Relaxed structures: Fm-3m Pt(110) on P31c Si3N4(10-10)

4 cells of Pt(110) on 1 of Si3N4(10-10), with [1-10] along [0001]; the film is strained by +0.9% and −1.6% in the plane and +0.9% along its normal. The learned potential PET-MAD placed the film on the substrate, for up to three pairs of terminations. DFT then relaxed up to 6 Å on each side of the interface, with the rest of the substrate held and the rest of the film rigid, and the same atoms of each slab alone.

The strained slab of Fm-3m Pt(110) alone (Pt36), relaxed in r2SCAN+rVV10:
36
Lattice="5.6136 0 0 0 7.7442 0 0 0 24" pbc="T T F"
Pt 0.895 3.818 6.56
Pt 3.702 3.818 6.56
Pt 0.895 7.69 6.56
Pt 3.702 7.69 6.56
Pt 2.297 1.882 7.763
Pt 5.104 1.882 7.763
Pt 2.297 5.754 7.763
Pt 5.104 5.754 7.763
Pt 0.891 3.817 9.252
Pt 3.698 3.817 9.252
Pt 0.891 7.689 9.252
Pt 3.698 7.689 9.252
Pt 2.293 1.881 10.614
Pt 5.1 1.881 10.614
Pt 2.293 5.753 10.614
Pt 5.1 5.753 10.614
Pt 0.89 3.817 12.009
Pt 3.697 3.817 12.009
Pt 0.89 7.689 12.009
Pt 3.697 7.689 12.009
Pt 2.295 1.881 13.382
Pt 5.101 1.881 13.382
Pt 2.295 5.753 13.382
Pt 5.101 5.753 13.382
Pt 0.893 3.819 14.783
Pt 3.7 3.819 14.783
Pt 0.893 7.691 14.783
Pt 3.7 7.691 14.783
Pt 2.299 1.882 16.276
Pt 5.106 1.882 16.276
Pt 2.299 5.754 16.276
Pt 5.106 5.754 16.276
Pt 0.899 3.818 17.482
Pt 3.705 3.818 17.482
Pt 0.899 7.69 17.482
Pt 3.705 7.69 17.482

The interface (N48Pt36Si36), relaxed in r2SCAN+rVV10:
120
Lattice="5.6136 0 0 0 7.7442 0 0 0 46.08" pbc="T T F"
N 0.843 6.242 6.717
N 1.518 1.291 6.9
N 2.784 3.973 7.298
Si 0.678 0.008 7.408
Si 1.839 5.329 7.6
Si 1.753 2.566 7.909
Si 4.159 3.574 8.567
N 0.137 2.799 8.805
N 5.445 0 8.951
N 3.015 2.407 9.107
N 1.544 5.553 9.274
N 4.273 5.07 9.472
Si 5.596 6.179 9.728
Si 5.58 1.431 9.995
Si 2.796 5.232 10.391
Si 2.785 2.238 10.757
N 1.443 1.181 10.969
N 4.348 1.651 11.256
N 2.494 3.848 11.361
N 0.181 6.541 11.415
N 2.994 6.516 11.51
Si 1.587 7.454 11.872
Si 4.447 6.429 12.457
Si 4.447 1.629 13
Si 2.806 4.094 13.029
N 4.337 4.9 13.273
N 1.644 0 13.578
N 4.45 0 13.578
N 0.218 2.452 13.599
N 3.025 2.452 13.557
N 1.53 4.9 13.883
Si 5.612 4.094 14.128
Si 1.64 1.629 14.156
Si 1.64 6.429 14.7
Si 4.447 7.431 15.278
N 0.218 6.5 15.691
N 3.025 6.536 15.712
N 5.298 3.872 15.814
N 1.53 1.687 15.889
N 4.337 1.158 16.194
Si 5.612 2.301 16.465
Si 5.612 5.221 16.849
Si 2.806 1.349 17.015
Si 2.806 6.173 17.398
N 1.53 5.03 17.669
N 2.491 0 18.049
N 4.337 5.559 17.974
N 3.025 2.628 18.172
N 0.218 2.664 18.151
Si 1.64 3.558 18.585
Si 4.447 2.557 19.164
Si 2.806 0.222 19.735
Si 4.447 5.501 19.707
N 4.337 1.028 19.98
N 1.644 3.872 20.285
N 4.45 3.872 20.285
N 0.218 6.324 20.306
N 3.025 6.324 20.264
N 1.53 1.028 20.59
Si 5.612 0.222 20.835
Si 1.64 5.501 20.863
Si 1.641 2.558 21.401
Si 4.457 3.562 21.987
N 0.223 2.624 22.391
N 3.02 2.682 22.42
N 5.3 0.003 22.527
N 1.52 5.543 22.589
N 4.345 5.019 22.916
Si 0.007 6.177 23.188
Si 0.014 1.353 23.557
Si 2.797 5.218 23.714
Si 2.779 2.334 24.098
N 1.537 1.168 24.386
N 4.354 1.783 24.665
N 2.425 3.883 24.784
N 3.064 6.532 24.776
N 0.255 6.56 24.874
Si 1.693 7.431 25.327
Si 4.452 6.368 25.827
Si 4.357 1.59 26.364
Si 2.832 4.055 26.467
N 4.385 4.827 26.544
N 4.209 7.693 26.899
N 3.014 2.422 27.033
Pt 2.182 7.731 27.578
Pt 5.519 1.132 28.229
Pt 1.998 5.098 28.338
Pt 4.889 4.836 28.512
Pt 3.423 2.618 29.045
Pt 0.827 3.027 29.675
Pt 0.729 6.904 29.828
Pt 3.571 6.9 29.811
Pt 2.171 1.131 31.008
Pt 4.947 1.204 31.019
Pt 2.203 4.924 31.129
Pt 4.982 4.936 31.136
Pt 3.582 3.037 32.417
Pt 0.786 3.039 32.479
Pt 0.776 6.958 32.513
Pt 3.592 6.964 32.512
Pt 2.188 1.133 33.892
Pt 4.994 1.133 33.892
Pt 2.188 5.005 33.892
Pt 4.994 5.005 33.892
Pt 0.786 3.069 35.265
Pt 3.592 3.069 35.265
Pt 0.786 6.941 35.265
Pt 3.592 6.941 35.265
Pt 2.19 1.134 36.666
Pt 4.997 1.134 36.666
Pt 2.19 5.007 36.666
Pt 4.997 5.007 36.666
Pt 0.79 3.07 38.159
Pt 3.597 3.07 38.159
Pt 0.79 6.942 38.159
Pt 3.597 6.942 38.159
Pt 2.196 1.134 39.365
Pt 5.003 1.134 39.365
Pt 2.196 5.006 39.365
Pt 5.003 5.006 39.365
